Relaxed point defects in BaTi2O5 (C2)

Each is one defect in a periodic cell, named by the atoms that it adds and removes. Nearby atoms may have rearranged, and its site needn't be the most stable one. Unless it was free, the lattice is the bulk crystal's, which may come from another functional.

One O vacancy (Ba9O44Ti18, charge +2), relaxed in r2SCAN:
71
Lattice="-2.1228 0 9.234 8.4511 -5.8889 -0.0055 8.4511 5.8889 -0.0055" pbc="T T T"
Ba 6.187 -3.889 0.138
Ba 6.242 0.02 0.195
Ba 6.255 3.982 0.195
O 4.63 -1.927 1.127
O 13.082 -0.001 1.119
O 10.619 -2.012 1.674
O 2.172 0.069 1.681
O 10.642 1.973 1.706
O 8.537 -3.942 1.899
Ti 8.652 -1.833 1.919
O 8.587 -0.019 1.924
Ti 0.198 0.151 1.932
O 8.582 3.883 1.926
Ti 8.701 2.092 1.969
O 6.727 1.949 2.451
O 6.855 -1.948 2.668
O 15.306 -0.037 2.661
Ti 4.995 -1.95 2.811
Ti 13.446 0.002 2.804
O 13.191 -2.045 2.993
O 4.739 0.084 3.011
O 13.204 1.966 3.094
Ti 5.099 1.968 3.32
Ti 11.134 -1.979 3.406
Ti 2.684 -0.001 3.412
Ti 11.178 1.954 3.433
O 3.119 -1.947 3.674
O 11.572 -0.019 3.668
O 3.112 1.963 3.699
O 9.37 -1.966 3.914
O 0.915 0.029 3.913
O 9.344 1.973 3.884
Ba 7.38 -3.899 4.617
Ba 7.504 -0.027 4.636
Ba 7.496 4.006 4.651
O 5.434 1.972 5.106
O 5.404 -1.934 5.268
O 13.854 -0.012 5.263
O 11.652 -1.974 5.525
O 3.199 0.01 5.529
O 11.638 1.962 5.518
Ti 3.628 -1.965 5.765
Ti 12.081 -0.018 5.759
Ti 3.486 1.955 5.821
O 10.007 -0.01 6.149
O 1.599 1.966 6.12
O 1.558 -1.946 6.152
Ti 9.802 1.971 6.444
Ti 9.806 -1.929 6.467
Ti 1.354 -0.021 6.477
O 7.934 1.95 6.536
O 7.944 -2.001 6.612
O -0.502 0.014 6.618
O 6.2 -0.014 7.236
O 6.201 3.896 7.243
O 6.169 -3.965 7.279
Ti 6.091 -1.811 7.275
Ti 14.536 0.108 7.28
Ti 6.178 2.087 7.356
O 4.137 -1.928 7.499
O 12.585 -0.02 7.496
O 4.203 1.96 7.469
O 10.154 1.982 8.126
O 10.203 -2.04 8.152
O 1.748 0.106 8.161
Ba 8.403 -3.886 8.971
Ba 8.604 0.019 9.084
Ba 8.599 3.976 9.091
O 6.286 -1.939 9.216
O 6.386 1.958 9.195
O 6.29 5.858 9.225

One Ti vacancy (Ba9O45Ti17, charge -4), loosely relaxed in r2SCAN:
71
Lattice="-2.1228 0 9.234 8.4511 -5.8889 -0.0055 8.4511 5.8889 -0.0055" pbc="T T T"
Ba 6.155 0.025 0.097
Ba 6.233 3.982 0.214
Ba 6.251 -3.921 0.251
O 4.616 -1.933 1.106
O 13.038 0.01 1.063
O 4.623 1.967 1.106
O 2.157 0.004 1.626
O 10.65 -1.932 1.707
O 10.643 1.95 1.696
O 8.539 -0.042 1.908
O 8.655 -3.921 1.969
Ti 8.671 -1.921 2.005
Ti 8.675 2.086 1.996
O 8.653 3.919 1.957
Ti 0.553 0.084 2.323
O 15.283 -0.009 2.592
O 6.853 -2.061 2.651
O 6.866 2.057 2.652
Ti 4.941 -1.85 2.818
Ti 13.474 0.005 2.766
Ti 4.947 1.877 2.817
O 5.118 0.01 3.048
O 13.246 -1.931 3.084
O 13.243 1.936 3.075
Ti 11.219 -1.969 3.443
Ti 11.222 1.972 3.434
O 3.197 -2.085 3.722
O 11.581 0.004 3.686
O 3.204 2.089 3.726
O 9.374 -1.927 3.923
O 9.369 1.952 3.905
O 0.683 0.023 4.145
Ba 7.322 -3.903 4.609
Ba 7.402 0.024 4.601
Ba 7.322 3.952 4.616
O 13.825 0.007 5.225
O 5.401 -1.908 5.252
O 5.409 1.928 5.271
O 11.636 -1.926 5.545
O 11.631 1.936 5.537
Ti 3.593 -1.889 5.684
O 3.26 -0.002 5.684
Ti 3.587 1.872 5.685
Ti 12.072 -0.001 5.755
O 1.544 -1.97 6.066
O 9.965 0.008 6.125
O 1.552 1.982 6.062
Ti 1.292 0.006 6.283
Ti 9.782 -1.96 6.41
Ti 9.785 1.974 6.417
O 7.913 -1.958 6.537
O -0.564 -0.017 6.592
O 7.912 1.95 6.552
O 6.185 -3.914 7.22
O 6.171 3.894 7.229
Ti 6.064 -1.883 7.303
O 6.166 -0.029 7.301
Ti 14.553 0.12 7.333
Ti 6.057 2.08 7.291
O 4.143 -2.022 7.481
O 12.567 0.017 7.505
O 4.133 2.024 7.482
O 1.676 0.018 8.009
O 10.145 -1.967 8.106
O 10.153 1.993 8.11
Ba 8.537 -3.954 9.129
Ba 8.535 0.024 9.068
O 14.754 0.003 9.109
Ba 8.546 4.009 9.103
O 6.326 -1.995 9.21
O 6.311 1.987 9.22

One Ti vacancy (Ba9O45Ti17, charge -3, atomic moments summing to 0.8 μB), loosely relaxed in r2SCAN:
71
Lattice="-2.1228 0 9.234 8.4511 -5.8889 -0.0055 8.4511 5.8889 -0.0055" pbc="T T T"
O 8.434 1.986 -0.001
Ba 6.154 0.021 0.095
Ba 6.231 -3.916 0.216
Ba 6.217 3.976 0.203
O 4.593 -1.924 1.12
O 13.042 0.019 1.072
O 4.615 1.957 1.11
O 10.637 -1.949 1.696
O 2.146 0.142 1.678
O 10.633 1.954 1.695
O 8.546 -0.024 1.924
O 8.752 -4.005 1.976
Ti 8.686 -1.848 2.013
Ti 8.674 2.086 2.012
O 8.698 3.943 1.955
Ti 0.439 0.013 2.375
O 6.885 -2.146 2.593
O 15.289 0.015 2.582
O 6.873 2.078 2.639
Ti 4.948 -1.864 2.824
Ti 13.457 0.013 2.773
Ti 4.946 1.865 2.813
O 5.171 -0.005 3.032
O 13.241 -1.931 3.068
O 13.238 1.942 3.074
Ti 11.231 -1.978 3.434
Ti 11.22 1.975 3.431
O 3.2 -2.078 3.697
O 11.583 0.005 3.671
O 3.212 2.087 3.721
O 9.371 -1.915 3.909
O 9.362 1.958 3.902
O 0.64 -0.016 4.152
Ba 7.398 0.025 4.634
Ba 7.314 -3.911 4.661
Ba 7.275 3.947 4.662
O 5.408 -1.912 5.239
O 13.819 0.006 5.213
O 5.409 1.921 5.268
O 11.634 -1.933 5.53
O 11.632 1.947 5.526
Ti 3.604 -1.887 5.676
O 3.246 -0.001 5.676
Ti 12.072 0.003 5.745
Ti 3.596 1.875 5.688
O 1.548 -1.968 6.068
O 9.968 0.013 6.116
O 1.543 1.976 6.069
Ti 1.297 -0.001 6.308
Ti 9.789 -1.953 6.402
Ti 9.788 1.983 6.414
O 7.918 -1.96 6.554
O -0.563 -0.019 6.605
O 7.915 1.951 6.564
O 6.173 -3.914 7.23
O 6.166 3.886 7.236
Ti 6.066 -1.881 7.318
O 6.174 -0.029 7.299
Ti 14.546 0.11 7.338
Ti 6.056 2.067 7.315
O 4.146 -2.01 7.471
O 12.564 0.011 7.495
O 4.133 2.015 7.484
O 1.678 0.005 8.029
O 10.166 -1.954 8.094
O 10.156 2.005 8.108
Ba 8.547 -3.927 9.04
Ba 8.553 0.032 9.048
O 14.758 -0.016 9.105
Ba 8.54 4.018 9.093
O 6.323 -1.994 9.22

One interstitial O atom (Ba9O46Ti18, charge -2), loosely relaxed in r2SCAN:
73
Lattice="-2.1228 0 9.234 8.4511 -5.8889 -0.0055 8.4511 5.8889 -0.0055" pbc="T T T"
O 8.455 -1.977 0.033
O 0.011 -0.002 0.02
Ba 6.094 -0.071 0.076
Ba 6.105 4.057 0.108
Ba 6.203 -3.902 0.218
O 4.598 -1.998 1.182
O 13.043 0.069 1.18
O 4.346 1.962 1.193
O 6.678 1.974 1.298
O 10.646 -1.939 1.736
O 2.202 -0.017 1.752
O 10.543 1.962 1.77
O 8.629 -3.973 1.942
Ti 8.685 -1.823 2.028
O 8.574 -0.031 1.996
Ti 0.241 0.098 2.043
O 8.56 3.924 1.994
Ti 8.386 2.082 2.064
O 6.883 -2.024 2.698
O 15.325 0.035 2.705
Ti 5.228 1.971 2.712
Ti 5.01 -1.963 2.869
Ti 13.454 0.018 2.868
O 13.284 -1.972 3.099
O 4.845 0.013 3.114
O 13.244 1.969 3.166
Ti 11.231 -2.029 3.442
Ti 11.129 1.96 3.436
Ti 2.789 0.055 3.456
O 7.062 1.982 3.469
O 3.148 -1.936 3.709
O 11.589 -0.024 3.702
O 3.176 1.962 3.742
O 9.411 -1.988 3.955
O 0.968 0.047 3.971
O 9.472 1.98 4.133
Ba 7.376 -3.904 4.668
Ba 7.399 -0.048 4.763
Ba 7.409 4.027 4.752
O 13.845 0.013 5.246
O 5.403 -1.962 5.262
O 5.392 1.956 5.38
O 11.671 -1.964 5.563
O 3.225 0.002 5.58
O 11.701 1.963 5.571
Ti 3.632 -1.989 5.776
Ti 12.08 0.01 5.768
Ti 3.672 1.958 5.827
O 1.571 -1.942 6.125
O 10.014 -0.012 6.123
O 1.549 1.969 6.159
Ti 9.798 -1.969 6.435
Ti 1.341 0.019 6.434
Ti 9.787 1.973 6.396
O 7.925 -2.022 6.625
O -0.525 0.049 6.619
O 7.94 1.952 6.585
O 6.172 -3.953 7.295
O 6.175 -0.068 7.291
O 6.19 3.949 7.276
Ti 6.11 -1.878 7.371
Ti 14.559 0.102 7.365
Ti 6.137 2.096 7.373
O 4.156 -2.029 7.514
O 12.602 0.059 7.506
O 4.155 1.988 7.585
O 10.13 -1.928 8.128
O 1.666 -0.012 8.131
O 10.184 1.98 8.099
Ba 8.531 -3.9 9.088
Ba 8.554 0.071 9.123
O 6.584 1.968 9.119
Ba 8.541 3.909 9.15

One interstitial O atom (Ba9O46Ti18, charge -1, atomic moments summing to 0.9 μB), loosely relaxed in r2SCAN:
73
Lattice="-2.1228 0 9.234 8.4511 -5.8889 -0.0055 8.4511 5.8889 -0.0055" pbc="T T T"
O 8.444 -1.974 0.033
O 0 -0.004 0.027
Ba 6.107 -0.057 0.1
Ba 6.132 4.021 0.142
Ba 6.197 -3.903 0.213
O 4.603 -1.988 1.182
O 13.053 0.05 1.179
O 4.388 1.973 1.2
O 6.819 1.943 1.381
O 10.638 -1.961 1.745
O 10.621 1.965 1.749
O 2.195 0.005 1.757
O 8.604 -3.966 1.951
Ti 8.678 -1.821 2.016
O 8.614 -0.036 1.999
Ti 0.234 0.119 2.03
Ti 8.572 2.104 2.049
O 8.613 3.921 1.991
O 6.872 -1.998 2.697
O 15.32 0.005 2.695
Ti 5.045 1.968 2.794
Ti 5.004 -1.964 2.872
Ti 13.452 0.009 2.87
O 13.243 -1.965 3.116
O 4.804 0.007 3.125
O 13.241 1.966 3.164
O 6.953 1.99 3.317
Ti 11.158 1.954 3.444
Ti 11.191 -1.997 3.463
Ti 2.75 0.017 3.473
O 3.131 -1.946 3.711
O 11.575 -0.015 3.704
O 3.176 1.961 3.734
O 9.393 -1.985 3.971
O 0.947 0.045 3.979
O 9.421 1.983 4.012
Ba 7.37 -3.902 4.669
Ba 7.395 -0.043 4.746
Ba 7.399 4.021 4.741
O 5.396 -1.962 5.267
O 13.84 0.015 5.255
O 5.394 1.961 5.362
O 11.67 -1.963 5.571
O 3.223 0.001 5.583
O 11.67 1.963 5.556
Ti 3.629 -1.981 5.784
Ti 12.078 0.003 5.778
Ti 3.669 1.957 5.848
O 1.561 -1.945 6.129
O 10.008 -0.007 6.124
O 1.561 1.969 6.148
Ti 9.797 -1.969 6.435
Ti 1.34 0.023 6.435
Ti 9.791 1.973 6.412
O 7.924 -2.017 6.625
O -0.527 0.039 6.618
O 7.936 1.952 6.55
O 6.171 -3.955 7.303
O 6.177 -0.061 7.298
O 6.191 3.941 7.281
Ti 6.112 -1.872 7.366
Ti 14.559 0.106 7.363
Ti 6.156 2.094 7.376
O 4.152 -2.021 7.521
O 12.598 0.045 7.517
O 4.173 1.979 7.596
O 10.151 -1.944 8.127
O 1.683 0.011 8.131
O 10.171 1.98 8.108
Ba 8.525 -3.895 9.075
Ba 8.574 0.046 9.113
O 6.622 1.976 9.131
Ba 8.566 3.94 9.128

One interstitial Ba atom (Ba10O45Ti18, charge +2), loosely relaxed in r2SCAN:
73
Lattice="-2.1228 0 9.234 8.4511 -5.8889 -0.0055 8.4511 5.8889 -0.0055" pbc="T T T"
O 16.803 0.01 0.033
Ba 6.064 -3.888 0.112
Ba 6.422 -0.122 0.076
Ba 6.42 4.136 0.119
Ba 4.017 1.994 0.865
O 4.592 -1.862 1.134
O 13.034 -0.042 1.136
O 6.363 1.99 1.54
O 10.632 -2.097 1.678
O 2.194 0.171 1.695
O 10.469 1.971 1.711
O 8.521 -3.918 1.911
Ti 8.64 -1.858 1.896
Ti 0.179 0.167 1.913
O 8.561 -0.022 1.963
Ti 8.386 2.073 2.046
O 8.532 3.879 1.989
O 6.848 -1.959 2.645
O 15.294 0.004 2.65
Ti 4.993 -1.909 2.811
Ti 13.435 -0.01 2.815
O 4.824 0.147 3.06
O 13.211 1.98 3.068
O 4.808 3.813 3.053
Ti 5.424 1.982 3.363
Ti 11.133 1.975 3.357
Ti 11.127 -2.022 3.454
Ti 2.678 0.068 3.467
O 7.204 1.987 3.623
O 3.117 -1.892 3.661
O 11.56 -0.045 3.659
O 3.162 1.974 3.706
O 9.369 -2.008 3.917
O 0.925 0.084 3.933
O 9.512 1.985 4.11
Ba 7.355 -3.892 4.524
Ba 7.597 -0.143 4.72
Ba 7.59 4.135 4.714
O 5.36 -1.884 5.228
O 13.796 -0.048 5.206
O 5.342 1.993 5.308
O 11.583 -1.973 5.547
O 3.151 0.033 5.562
O 11.643 1.973 5.553
Ti 3.501 -1.969 5.714
Ti 11.891 0.012 5.706
Ti 3.541 1.965 5.847
O 1.538 1.976 6.128
O 1.53 -1.893 6.183
O 9.969 -0.04 6.183
Ti 9.735 2.003 6.404
Ti 9.769 -2.016 6.517
Ti 1.318 0.067 6.526
O 7.887 -2.081 6.623
O -0.552 0.128 6.632
O 7.894 1.974 6.572
Ti 14.373 0.05 7.002
O 5.916 -3.969 7.114
Ti 5.967 -1.807 7.071
O 6.155 -0.029 7.219
O 6.166 3.977 7.246
Ti 6.124 2.109 7.32
O 4.076 -1.949 7.43
O 12.502 -0.008 7.414
O 4.106 1.997 7.557
O 10.102 1.995 8.097
O 10.099 -2.108 8.217
O 1.657 0.185 8.227
Ba 7.781 -3.897 8.662
Ba 8.533 0.046 9.11
O 6.384 1.982 9.126
O 6.213 -1.941 9.222
Ba 8.518 3.962 9.151

One interstitial Ba atom (Ba10O45Ti18, charge +3, atomic moments summing to 0.9 μB), loosely relaxed in r2SCAN:
73
Lattice="-2.1228 0 9.234 8.4511 -5.8889 -0.0055 8.4511 5.8889 -0.0055" pbc="T T T"
O 16.81 0.025 0.02
Ba 6.059 -3.897 0.119
Ba 6.436 -0.131 0.091
Ba 6.448 4.158 0.127
Ba 4.053 1.987 0.87
O 4.598 -1.845 1.145
O 13.039 -0.064 1.145
O 6.429 1.986 1.582
O 10.631 -2.129 1.687
O 2.193 0.203 1.705
O 10.549 1.974 1.696
O 8.494 -3.914 1.917
Ti 8.641 -1.865 1.886
O 8.597 -0.031 1.941
Ti 0.18 0.177 1.902
Ti 8.551 2.084 2.001
O 8.585 3.891 1.961
O 6.844 -1.931 2.642
O 15.295 -0.026 2.645
Ti 4.993 -1.909 2.821
Ti 13.438 -0.008 2.821
O 4.783 0.157 3.086
O 13.214 1.978 3.068
O 4.774 3.799 3.077
O 7.103 1.984 3.401
Ti 11.153 1.973 3.377
Ti 11.105 -2.002 3.461
Ti 2.659 0.048 3.474
Ti 5.236 1.982 3.522
O 3.107 -1.9 3.664
O 11.551 -0.041 3.66
O 3.15 1.975 3.753
O 9.359 -2.001 3.936
O 0.913 0.076 3.947
O 9.452 1.988 4.003
Ba 7.349 -3.89 4.519
Ba 7.593 -0.115 4.678
Ba 7.584 4.101 4.683
O 5.351 -1.877 5.225
O 13.786 -0.056 5.207
O 5.352 1.989 5.339
O 11.606 1.972 5.524
O 11.581 -1.974 5.566
O 3.146 0.034 5.581
Ti 3.503 -1.966 5.723
Ti 11.901 0.004 5.714
Ti 3.472 1.965 5.917
O 1.538 1.976 6.141
O 1.522 -1.903 6.179
O 9.96 -0.032 6.178
Ti 9.737 1.997 6.417
Ti 9.755 -1.987 6.51
Ti 1.304 0.042 6.518
O 7.887 1.972 6.522
O 7.881 -2.065 6.607
O -0.559 0.106 6.617
Ti 14.382 0.061 7.007
O 5.928 -3.973 7.102
Ti 5.976 -1.796 7.065
O 6.15 -0.02 7.224
Ti 6.155 2.113 7.344
O 6.166 3.961 7.254
O 4.079 -1.96 7.433
O 12.501 0.002 7.418
O 4.122 1.996 7.591
O 10.084 1.995 8.102
O 10.101 -2.114 8.206
O 1.663 0.191 8.215
Ba 7.803 -3.897 8.654
Ba 8.562 0.022 9.114
O 6.456 1.981 9.147
Ba 8.552 3.994 9.144
O 6.214 -1.947 9.213

One interstitial Ti atom (Ba9O45Ti19, charge +4), loosely relaxed in r2SCAN:
73
Lattice="-2.1228 0 9.234 8.4511 -5.8889 -0.0055 8.4511 5.8889 -0.0055" pbc="T T T"
Ba 6.652 3.971 0.049
Ba 6.144 -3.933 0.151
Ba 6.137 0.086 0.152
O 4.609 -1.944 1.13
Ti 12.415 -1.954 1.159
O 13.031 -0.199 1.19
O 4.586 2.181 1.196
O 10.682 -1.961 1.681
O 2.191 0.033 1.699
O 10.639 1.942 1.692
Ti 8.581 -1.83 1.839
O 8.604 -3.95 1.887
O 8.603 -0.024 1.875
Ti 0.255 0.152 1.934
Ti 8.709 2.069 1.916
O 8.611 3.885 1.912
O 6.857 -1.969 2.6
O 15.311 -0.006 2.639
O 6.858 1.939 2.656
Ti 4.991 -1.956 2.799
O 13.103 -1.958 3.022
Ti 13.533 0.081 3.023
Ti 5.082 1.894 3.031
O 4.777 0.035 3.07
O 13.234 1.936 3.057
Ti 2.685 -0.004 3.432
Ti 11.133 1.948 3.428
O 3.137 -1.964 3.682
Ti 11.051 -1.977 3.679
O 11.529 -0.013 3.716
O 3.076 1.976 3.722
O 9.301 -1.955 3.878
O 0.922 0.029 3.918
O 9.377 1.957 3.92
Ba 7.472 -3.858 4.61
Ba 7.474 -0.014 4.603
Ba 7.504 3.952 4.591
O 13.823 -0.009 5.107
O 5.373 1.995 5.118
O 5.418 -1.954 5.277
O 11.615 -1.963 5.545
O 3.2 0.001 5.526
O 11.654 1.956 5.523
Ti 3.624 -1.973 5.754
Ti 12.035 0.035 5.761
Ti 3.583 1.908 5.775
O 1.558 -1.961 6.113
O 10.044 -0.057 6.203
O 1.594 2.025 6.205
Ti 1.349 -0.013 6.421
Ti 9.805 1.987 6.416
O -0.517 0.028 6.529
O 7.936 1.904 6.527
Ti 9.827 -1.956 6.641
O 8.018 -1.971 6.688
O 6.182 -3.949 7.196
Ti 6.041 -1.83 7.246
O 6.184 -0.028 7.214
Ti 14.578 0.14 7.202
Ti 6.138 2.084 7.197
O 6.227 3.893 7.179
O 4.133 -1.949 7.496
O 12.645 -0.02 7.452
O 4.194 1.988 7.461
O 1.705 0.027 8.102
O 10.16 1.968 8.098
O 10.171 -1.949 8.445
Ba 8.37 -4.027 8.918
Ba 8.366 0.171 8.917
Ba 8.622 3.958 9.068
O 6.299 -1.976 9.193
O -2.081 0.001 9.166
O 6.349 1.978 9.168

O in place of one Ba atom (Ba8O46Ti18, charge +2), loosely relaxed in r2SCAN:
72
Lattice="-2.1228 0 9.234 8.4511 -5.8889 -0.0055 8.4511 5.8889 -0.0055" pbc="T T T"
O 16.79 -0.045 0.017
O 8.627 2.01 0.004
Ba 6.182 -3.779 0.111
Ba 6.219 3.873 0.191
O 4.71 1.36 0.751
O 4.596 -1.866 1.107
O 13.151 0.023 1.082
O 10.613 -2 1.686
O 2.098 0.021 1.743
O 10.679 1.999 1.729
O 8.549 -3.966 1.931
Ti 8.626 -1.762 1.897
Ti 0.119 0.126 1.856
O 8.691 0.015 1.998
Ti 8.724 2.079 2.002
O 8.603 3.888 1.991
O 6.877 -1.954 2.672
O 15.318 -0.046 2.738
O 6.849 1.964 2.67
Ti 5.029 -1.915 2.771
Ti 13.456 0.006 2.769
O 13.213 -2.056 2.945
O 4.716 0.043 3.079
O 13.241 1.982 3.063
Ti 5.124 1.968 3.224
Ti 11.115 -1.997 3.409
Ti 2.772 0 3.4
Ti 11.213 1.975 3.448
O 3.143 -1.94 3.677
O 11.62 -0.021 3.672
O 3.095 1.948 3.673
O 9.409 1.987 3.941
O 9.378 -1.975 3.953
O 0.956 0.015 4.181
Ba 7.31 -3.848 4.602
Ba 7.52 -0.014 4.642
Ba 7.396 3.933 4.655
O 5.392 1.974 5.041
O 5.442 -1.906 5.246
O 13.881 -0.023 5.313
O 11.662 -1.987 5.528
O 3.264 0.012 5.516
O 11.682 1.963 5.534
Ti 3.701 -1.96 5.769
Ti 12.059 -0.027 5.761
Ti 3.568 1.957 5.825
Ti 1.285 -0.035 6.015
O 1.598 -1.908 6.159
O 10.032 -0.012 6.155
O 1.641 1.911 6.196
Ti 9.813 1.98 6.42
Ti 9.796 -1.953 6.47
O 7.961 1.996 6.542
O 7.951 -2.023 6.617
O -0.4 -0.001 6.731
O 6.323 0.046 7.188
Ti 14.49 0.082 7.247
O 6.169 -4.003 7.289
Ti 6.092 -1.723 7.346
O 6.224 3.89 7.261
Ti 6.201 2.032 7.444
O 4.194 -1.895 7.487
O 12.575 -0.036 7.501
O 4.262 1.962 7.458
O 10.169 2.014 8.103
O 10.191 -2.036 8.152
O 1.896 0.146 8.318
Ba 8.338 -3.85 8.977
Ba 8.651 0.031 9.109
Ba 8.562 3.973 9.054
O 6.391 -1.934 9.204
O 2.885 0.412 9.152

O in place of one Ba atom (Ba8O46Ti18, charge -2), loosely relaxed in r2SCAN:
72
Lattice="-2.1228 0 9.234 8.4511 -5.8889 -0.0055 8.4511 5.8889 -0.0055" pbc="T T T"
O 8.44 -1.857 0.016
O 8.462 5.803 0.002
Ba 6.181 -3.902 0.205
Ba 6.23 0.003 0.178
Ba 6.209 3.982 0.171
O 4.664 1.96 1.116
O 4.602 -1.963 1.16
O 13.046 0.008 1.161
O 10.66 -1.974 1.677
O 2.226 0.012 1.68
O 10.653 1.96 1.69
O 8.666 -3.931 1.803
Ti 8.67 -1.856 1.893
Ti 0.228 0.174 1.946
Ti 8.691 2.073 1.904
O 8.64 3.873 1.949
O 8.642 -0.008 1.963
O 15.331 -0.044 2.539
O 6.876 -1.954 2.569
O 6.886 1.95 2.669
Ti 5.044 -1.996 2.846
Ti 5.018 1.966 2.82
Ti 13.491 0.019 2.855
O 13.241 -1.987 3.068
O 4.8 -0.004 3.109
O 13.204 1.955 3.102
Ti 11.156 -1.975 3.421
Ti 2.727 -0.025 3.415
Ti 11.174 1.941 3.428
O 3.141 -1.974 3.686
O 11.568 -0.006 3.664
O 3.141 1.949 3.678
O 9.424 -1.922 3.948
O 0.963 -0.028 3.904
O 9.402 1.971 3.96
Ba 7.443 -0.041 4.54
Ba 7.449 4.015 4.561
O 13.779 -0.275 5.14
O 5.372 -1.774 5.289
O 5.41 1.967 5.288
O 11.641 -1.99 5.52
O 3.196 0.006 5.524
O 11.663 1.954 5.515
Ti 12.096 -0.033 5.747
Ti 3.598 -1.973 5.773
Ti 3.603 1.955 5.772
O 1.567 -1.962 6.082
O 9.997 -0.002 6.07
O 1.584 1.955 6.146
O 6.022 -4.216 6.3
Ti 9.752 -1.987 6.346
Ti 1.331 0.029 6.394
Ti 9.789 1.946 6.366
O 7.91 1.963 6.54
O 7.905 -1.894 6.606
O -0.493 -0.132 6.72
Ti 6.107 -1.772 7.183
Ti 6.097 2.087 7.237
O 6.154 0.028 7.312
Ti 14.595 0.038 7.25
O 6.142 3.915 7.268
O 4.144 -1.997 7.502
O 12.618 0.025 7.492
O 4.142 1.97 7.506
O 6.261 -3.812 7.691
O 10.186 -1.938 8.037
O 1.788 -0.003 8.072
O 10.167 1.967 8.062
Ba 8.657 -3.901 9.05
Ba 8.595 0.012 9.046
Ba 8.595 3.967 9.051
O 6.332 1.972 9.215

O in place of one Ba atom (Ba8O46Ti18, charge -4), loosely relaxed in r2SCAN:
72
Lattice="-2.1228 0 9.234 8.4511 -5.8889 -0.0055 8.4511 5.8889 -0.0055" pbc="T T T"
Ba 6.273 -3.986 0.117
O 8.406 -1.91 0.085
O 8.38 1.914 0.098
Ba 6.334 4.021 0.09
Ba 6.164 -0.007 0.198
O 8.386 5.842 0.327
O 4.536 -1.994 1.117
O 13.085 -0.029 1.141
O 4.628 1.979 1.127
O 10.65 -2.007 1.71
O 10.618 1.963 1.729
O 2.203 0.003 1.762
Ti 8.631 -1.918 1.932
Ti 8.645 2.016 1.941
O 8.671 -3.882 1.984
O 8.663 -0.039 2.067
Ti 0.173 0.171 2.076
O 8.614 3.819 2.102
O 6.813 -1.913 2.514
O 15.297 -0.095 2.694
O 6.846 1.882 2.738
Ti 4.985 -2.036 2.788
Ti 4.984 1.954 2.824
Ti 13.471 0.002 2.86
O 13.234 -2.001 3.149
O 4.781 -0.036 3.12
O 13.149 1.946 3.062
Ti 11.146 -1.973 3.449
Ti 2.728 -0.051 3.475
Ti 11.145 1.906 3.461
O 11.533 -0.023 3.648
O 3.146 -1.997 3.737
O 3.135 1.931 3.72
O 9.451 -1.91 4.046
O 1.013 -0.106 4.077
O 9.406 1.932 4.065
Ba 7.409 -0.135 4.568
Ba 7.387 3.91 4.637
O 7.263 -3.786 4.826
O 13.76 -0.006 5.04
O 5.399 1.905 5.312
O 5.351 -1.836 5.398
O 11.687 -2.003 5.564
O 3.212 -0.015 5.586
O 11.683 1.951 5.573
Ti 3.562 -1.988 5.844
Ti 3.586 1.938 5.806
Ti 12.037 -0.066 5.866
Ti 6.564 -4.769 5.957
O 1.527 -1.987 6.137
O 10.03 -0.032 6.102
O 1.602 1.948 6.164
Ti 9.737 -2.015 6.388
Ti 1.306 0.011 6.363
Ti 9.761 1.918 6.394
O -0.529 -0.04 6.536
O 7.915 1.803 6.509
O 7.934 -1.795 6.759
Ti 6.081 -1.835 7.242
Ti 6.08 1.986 7.226
O 6.115 -0.012 7.447
O 6.262 3.711 7.357
O 6.176 -3.748 7.463
O 12.5 0.025 7.504
O 4.113 1.938 7.533
O 4.074 -1.966 7.576
O 10.198 -1.997 8.071
O 1.662 -0.006 8.086
O 10.104 1.958 8.101
Ba 8.41 4.015 9.046
Ba 8.495 -3.961 9.081
Ba 8.592 -0.015 9.095

O in place of one Ba atom (Ba8O46Ti18, charge +1, atomic moments summing to 0.9 μB), loosely relaxed in r2SCAN:
72
Lattice="-2.1228 0 9.234 8.4511 -5.8889 -0.0055 8.4511 5.8889 -0.0055" pbc="T T T"
O 16.809 -0.056 0.013
Ba 6.199 -3.806 0.093
O 5.02 0.636 0.243
Ba 6.194 3.862 0.161
O 4.544 1.735 0.973
O 4.566 -1.999 1.126
O 13.143 0.025 1.067
O 10.609 -1.994 1.675
O 10.683 1.989 1.723
O 2.096 -0.013 1.757
Ti 0.128 0.116 1.845
O 8.559 -3.979 1.93
Ti 8.617 -1.771 1.869
O 8.683 0.004 1.991
Ti 8.736 2.075 1.968
O 8.587 3.877 1.987
O 6.853 1.939 2.635
O 6.878 -1.977 2.654
O 15.318 -0.052 2.726
Ti 5.016 -1.956 2.76
Ti 13.45 -0.003 2.76
O 13.217 -2.053 2.932
O 4.71 0.004 3.088
Ti 5.104 1.949 3.072
O 13.246 1.946 3.114
Ti 11.111 -2.01 3.401
Ti 2.804 -0.013 3.405
Ti 11.21 1.96 3.45
O 3.082 1.936 3.644
O 3.139 -1.963 3.696
O 11.612 -0.032 3.665
O 9.406 1.98 3.942
O 9.381 -1.984 3.961
O 0.935 -0.001 4.192
Ba 7.31 -3.858 4.591
Ba 7.475 -0.013 4.616
Ba 7.38 3.912 4.632
O 5.375 1.952 4.974
O 5.437 -1.918 5.284
O 13.89 -0.039 5.311
O 11.673 -1.989 5.503
O 3.261 0.003 5.52
O 11.679 1.958 5.542
Ti 3.678 -1.962 5.791
Ti 12.057 -0.039 5.756
Ti 3.618 1.949 5.778
Ti 1.29 -0.005 6.003
O 10.035 -0.016 6.117
O 1.602 -1.9 6.211
O 1.648 1.913 6.172
Ti 9.791 -1.97 6.418
Ti 9.808 1.967 6.404
O 7.953 1.976 6.507
O 7.942 -2.026 6.59
O -0.376 0.011 6.753
O 6.317 0.04 7.189
Ti 14.505 0.077 7.24
O 6.171 -4.013 7.276
Ti 6.09 -1.725 7.321
O 6.256 3.891 7.252
O 4.279 1.974 7.428
Ti 6.204 2.044 7.43
O 4.183 -1.891 7.509
O 12.579 -0.049 7.492
O 10.179 -2.006 8.105
O 10.16 1.978 8.092
O 2.021 0.273 8.56
Ba 8.376 -3.849 8.981
Ba 8.636 3.986 9.032
Ba 8.644 0.029 9.091
O 6.381 -1.94 9.198
O 6.508 2.004 9.224
